Relaxed structures: Pm-3m BaSnO3(100) on I-42d MgGeP2(001)

2 cells of BaSnO3(100) on 1 of MgGeP2(001), with [01-1] along [100]; the film is strained by −1.5% and −1.5% in the plane and +1.1% along its normal. The learned potential PET-MAD placed the film on the substrate, for up to three pairs of terminations. DFT then relaxed up to 6 Å on each side of the interface, with the rest of the substrate held and the rest of the film rigid, and the same atoms of each slab alone.

The interface (10 Ba, 7 Ge, 7 Mg, 30 O, 14 P and 10 Sn atoms), relaxed in r2SCAN+rVV10:
78
Lattice="5.7457 0 0 0 5.7457 0 0 0 51.84" pbc="T T F"
P 1.785 5.027 6.659
Mg 2.581 3.058 7.949
Ge 0.434 5.415 8.302
P 4.481 4.212 9.337
P 1.267 1.479 9.441
Mg 2.942 0.008 10.686
Ge 5.731 2.866 10.8
P 4.308 1.596 12.099
P 1.465 4.161 12.051
Mg 0 0 13.4
Ge 2.873 2.873 13.4
P 1.61 1.436 14.723
P 4.136 4.309 14.723
Ge 2.873 0 16.047
Mg 0 2.873 16.047
P 4.309 1.263 17.37
P 1.436 4.483 17.37
Ge 0 0 18.694
Mg 2.873 2.873 18.694
P 1.291 1.434 19.983
P 4.466 4.327 20.057
Ge 0.033 2.844 21.301
Mg 2.829 0.045 21.415
P 4.334 1.68 22.685
P 1.322 4.179 22.693
Ge 3.052 3.208 23.939
Mg 5.564 5.663 24.155
P 1.945 1.276 24.711
O 5.143 0.112 26.088
O 2.457 0.684 26.207
Sn 3.424 4.631 26.405
Sn 0.419 2.029 26.461
O 4.63 3.132 26.842
O 1.788 3.521 26.855
O 0.491 1.681 28.505
O 3.393 4.978 28.516
Ba 3.282 1.896 28.625
Ba 0.44 4.785 28.59
Sn 0.456 1.89 30.622
O 1.906 3.326 30.572
O 4.785 3.351 30.571
Sn 3.335 4.791 30.606
O 1.871 0.444 30.69
O 4.745 0.496 30.707
O 0.461 1.905 32.698
Ba 3.334 1.905 32.698
Ba 0.461 4.778 32.698
O 3.334 4.778 32.698
O 1.897 0.469 34.783
O 4.77 0.469 34.783
Sn 0.461 1.905 34.783
O 1.897 3.342 34.783
O 4.77 3.342 34.783
Sn 3.334 4.778 34.783
O 0.461 1.905 36.868
Ba 3.334 1.905 36.868
Ba 0.461 4.778 36.868
O 3.334 4.778 36.868
O 1.897 0.469 38.952
O 4.77 0.469 38.952
Sn 0.461 1.905 38.952
O 1.897 3.342 38.952
O 4.77 3.342 38.952
Sn 3.334 4.778 38.952
O 0.461 1.905 41.032
Ba 3.333 1.904 41.007
Ba 0.46 4.777 41.007
O 3.334 4.778 41.032
O 1.897 0.466 43.102
O 4.771 0.467 43.102
Sn 0.462 1.903 43.122
O 1.898 3.34 43.102
O 4.77 3.339 43.102
Sn 3.335 4.776 43.122
Ba 3.336 1.905 45.077
Ba 0.463 4.778 45.077
O 0.462 1.901 45.179
O 3.334 4.774 45.179

The strained slab of Pm-3m BaSnO3(100) alone (10 Ba, 30 O and 10 Sn atoms), relaxed in r2SCAN+rVV10:
50
Lattice="5.7457 0 0 0 5.7457 0 0 0 32" pbc="T T F"
O 1.911 0.488 6.655
O 4.784 0.488 6.655
Sn 0.475 1.925 6.687
O 1.911 3.361 6.655
O 4.784 3.361 6.655
Sn 3.348 4.798 6.687
O 0.475 1.925 8.722
Ba 3.347 1.926 8.678
Ba 0.475 4.798 8.678
O 3.348 4.798 8.722
O 1.911 0.489 10.795
O 4.784 0.489 10.795
Sn 0.474 1.926 10.804
O 1.911 3.362 10.795
O 4.784 3.362 10.795
Sn 3.347 4.799 10.804
O 0.474 1.927 12.877
Ba 3.347 1.927 12.877
Ba 0.474 4.799 12.877
O 3.347 4.799 12.877
O 1.91 0.49 14.961
O 4.783 0.49 14.961
Sn 0.474 1.927 14.961
O 1.91 3.363 14.961
O 4.783 3.363 14.961
Sn 3.347 4.799 14.961
O 0.474 1.927 17.046
Ba 3.347 1.927 17.046
Ba 0.474 4.799 17.046
O 3.347 4.799 17.046
O 1.91 0.49 19.131
O 4.783 0.49 19.131
Sn 0.474 1.927 19.131
O 1.91 3.363 19.131
O 4.783 3.363 19.131
Sn 3.347 4.799 19.131
O 0.474 1.926 21.21
Ba 3.346 1.925 21.185
Ba 0.473 4.798 21.185
O 3.347 4.799 21.21
O 1.911 0.487 23.28
O 4.785 0.488 23.281
Sn 0.475 1.925 23.3
O 1.912 3.361 23.281
O 4.784 3.36 23.28
Sn 3.348 4.798 23.3
Ba 3.349 1.926 25.255
Ba 0.476 4.799 25.255
O 0.475 1.923 25.357
O 3.348 4.796 25.357

The interface (10 Ba, 7 Ge, 7 Mg, 30 O, 14 P and 10 Sn atoms), relaxed in r2SCAN+rVV10:
78
Lattice="5.7457 0 0 0 5.7457 0 0 0 51.84" pbc="T T F"
P 1.785 5.027 6.65
Mg 2.581 3.058 7.94
Ge 0.434 5.415 8.293
P 4.481 4.212 9.329
P 1.267 1.479 9.433
Mg 2.942 0.008 10.677
Ge 5.731 2.866 10.791
P 1.465 4.161 12.042
P 4.308 1.596 12.09
Mg 0 0 13.391
Ge 2.873 2.873 13.391
P 1.61 1.436 14.714
P 4.136 4.309 14.714
Ge 2.873 0 16.038
Mg 0 2.873 16.038
P 4.309 1.263 17.361
P 1.436 4.483 17.361
Ge 0 0 18.685
Mg 2.873 2.873 18.685
P 1.292 1.451 19.962
P 4.469 4.289 20.033
Mg 2.807 0.002 21.339
Ge 0.021 2.819 21.326
P 4.368 1.516 22.672
P 1.278 4.238 22.713
Ge 3.149 3.213 23.709
Mg 5.079 5.182 24.274
P 2.243 1.455 24.919
Ba 5.048 2.045 26.408
O 5.169 4.908 26.357
O 1.983 2.089 26.52
Ba 2.18 4.761 26.549
O 3.615 0.555 28.43
O 3.636 3.416 28.477
Sn 5.069 4.877 28.487
O 0.752 0.557 28.583
Sn 2.183 1.979 28.592
O 0.752 3.425 28.59
O 2.224 1.987 30.628
Ba 5.061 1.997 30.634
Ba 2.185 4.862 30.648
O 5.02 4.875 30.595
O 0.75 0.557 32.699
O 3.623 0.557 32.699
Sn 2.186 1.994 32.699
O 0.75 3.43 32.699
O 3.623 3.43 32.699
Sn 5.059 4.867 32.699
O 2.186 1.994 34.784
Ba 5.059 1.994 34.784
Ba 2.186 4.867 34.784
O 5.059 4.867 34.784
O 0.75 0.557 36.868
O 3.623 0.557 36.868
Sn 2.186 1.994 36.868
O 0.75 3.43 36.868
O 3.623 3.43 36.868
Sn 5.059 4.867 36.868
O 2.186 1.994 38.953
Ba 5.059 1.994 38.953
Ba 2.186 4.867 38.953
O 5.059 4.867 38.953
O 0.752 0.555 41.032
O 3.623 0.556 41.032
Sn 2.188 1.992 41.026
O 0.751 3.428 41.032
O 3.624 3.428 41.032
Sn 5.061 4.865 41.026
O 2.188 1.991 43.107
O 5.06 4.864 43.107
Ba 5.06 1.991 43.159
Ba 2.187 4.864 43.159
O 0.753 0.553 45.186
O 3.623 0.552 45.183
Sn 2.189 1.991 45.15
O 0.75 3.425 45.183
O 3.626 3.426 45.186
Sn 5.061 4.864 45.15

The strained slab of Pm-3m BaSnO3(100) alone (10 Ba, 30 O and 10 Sn atoms), relaxed in r2SCAN+rVV10:
50
Lattice="5.7457 0 0 0 5.7457 0 0 0 32" pbc="T T F"
O 2.179 1.978 6.644
O 5.056 4.856 6.644
Ba 5.054 1.978 6.748
Ba 2.179 4.853 6.748
O 0.805 0.483 8.725
O 3.678 0.604 8.723
Sn 2.18 1.98 8.696
O 0.683 3.356 8.722
O 3.556 3.477 8.72
Sn 5.053 4.853 8.696
O 2.181 1.981 10.793
Ba 5.053 1.981 10.811
Ba 2.18 4.854 10.811
O 5.052 4.852 10.793
O 0.744 0.545 12.871
O 3.616 0.545 12.871
Sn 2.18 1.981 12.871
O 0.744 3.417 12.871
O 3.616 3.417 12.871
Sn 5.053 4.854 12.871
O 2.18 1.981 14.956
Ba 5.053 1.981 14.956
Ba 2.18 4.854 14.956
O 5.053 4.854 14.956
O 0.744 0.545 17.041
O 3.616 0.545 17.041
Sn 2.18 1.981 17.041
O 0.744 3.417 17.041
O 3.616 3.417 17.041
Sn 5.053 4.854 17.041
O 2.18 1.981 19.125
Ba 5.053 1.981 19.125
Ba 2.18 4.854 19.125
O 5.053 4.854 19.125
O 0.745 0.543 21.204
O 3.617 0.543 21.204
Sn 2.182 1.979 21.198
O 0.744 3.416 21.204
O 3.618 3.416 21.204
Sn 5.054 4.852 21.198
O 2.181 1.978 23.28
Ba 5.054 1.979 23.331
Ba 2.181 4.852 23.331
O 5.054 4.851 23.28
Sn 2.182 1.978 25.323
Sn 5.055 4.851 25.323
O 0.747 0.541 25.358
O 3.617 0.539 25.355
O 0.744 3.412 25.355
O 3.62 3.413 25.358
